Relaxed structures from a DFT study of the aqueous cleavage of the Si-O bond of SiH2(OSiH3)-OSiH3 (a cluster model of hydrogen silsesquioxane) by F⁻; 3 further explicit waters

They can include metastable forms and fragments. Learned potentials proposed many of the starting structures.

The reactants' complex (1 F, 14 H, 5 O and 3 Si atoms, charge -1, singlet), relaxed in B3LYP-D4 in a continuum of water:
23
pbc="F F F"
Si 1.112 2.091 -1.291
O 1.44 0.629 -0.578
Si 1.717 -0.086 0.874
O 0.311 -0.233 1.71
Si -0.782 0.617 2.624
F -1.563 -1.944 -1.487
O -2.166 0.515 -0.91
O 0.806 -1.576 -2.498
O -0.901 -2.834 0.866
H 0.429 1.824 -2.574
H 0.252 2.905 -0.402
H 2.39 2.802 -1.536
H 2.66 0.744 1.653
H 2.225 -1.442 0.612
H -2.075 -0.097 2.555
H -0.304 0.668 4.026
H -0.918 1.992 2.093
H -1.939 -0.427 -1.152
H -2.09 1.008 -1.739
H -0.107 -1.736 -2.13
H 1.148 -0.849 -1.952
H -1.167 -2.511 -0.039
H -0.477 -2.06 1.273

The products' complex (1 F, 14 H, 5 O and 3 Si atoms, charge -1, singlet), relaxed in B3LYP-D4 in a continuum of water:
23
pbc="F F F"
Si -2.427 -1.924 -0.874
O -0.861 -1.733 -0.472
Si 0.541 -1.029 -1.254
O -0.808 1.114 1.338
Si -1.162 -0.088 2.417
F 2.01 -0.266 -2.026
O 3.182 1.777 -0.745
O -0.156 0.526 -1.163
O 1.746 2.378 1.593
H -3.032 -2.978 -0.02
H -2.574 -2.335 -2.299
H -3.214 -0.674 -0.687
H 0.37 -1.795 -2.517
H 1.44 -1.475 -0.162
H -1.329 0.593 3.724
H -2.423 -0.79 2.077
H -0.065 -1.081 2.526
H 2.783 1.027 -1.244
H 3.139 2.531 -1.352
H -0.635 0.881 0.381
H 0.404 1.234 -1.517
H 2.207 2.144 0.757
H 0.862 1.965 1.52

An intermediate (1 F, 14 H, 5 O and 3 Si atoms, charge -1, singlet), relaxed in B3LYP-D4 in a continuum of water:
23
pbc="F F F"
Si -1.368 -0.958 -1.476
O -1.394 0.096 -0.218
Si -0.368 1.319 0.309
O 0.914 0.873 -0.882
Si 1.502 1.536 -2.252
F -1.584 1.76 1.551
O 0.081 -2.297 2.058
O 2.1 -1.27 0.329
O -1.756 -0.42 3.135
H -0.3 -1.978 -1.346
H -1.202 -0.26 -2.777
H -2.68 -1.652 -1.483
H -0.546 2.668 -0.288
H 0.565 1.026 1.423
H 1.927 0.457 -3.181
H 2.686 2.396 -1.975
H 0.48 2.375 -2.935
H -0.503 -1.581 2.386
H 0.743 -1.867 1.475
H 2.206 -1.967 -0.335
H 1.718 -0.505 -0.169
H -1.74 0.418 2.62
H -1.483 -0.167 4.03

A reactant or product on its own (8 H, 2 O and 3 Si atoms, singlet), relaxed in B3LYP-D4 in a continuum of water:
13
pbc="F F F"
Si 0.548 -2.071 0.782
O 0.091 -0.633 1.444
Si -0.015 0.991 1.271
O 0.068 1.395 -0.311
Si -0.51 1.224 -1.845
H 1.959 -2.357 1.134
H 0.407 -2.004 -0.694
H -0.331 -3.131 1.326
H 1.122 1.634 1.957
H -1.312 1.419 1.835
H 0.535 0.589 -2.682
H -1.727 0.377 -1.837
H -0.835 2.566 -2.381

A reactant or product on its own (1 F, 5 H, 1 O and 2 Si atoms, singlet), relaxed in B3LYP-D4 in a continuum of water:
9
pbc="F F F"
F -1.102 0.992 -2.054
Si -1.423 0.271 -0.634
O -0.078 0.295 0.265
Si 1.404 -0.263 0.736
H -2.469 1.076 0.016
H -1.828 -1.11 -0.956
H 2.451 0.568 0.099
H 1.489 -0.151 2.209
H 1.556 -1.678 0.32
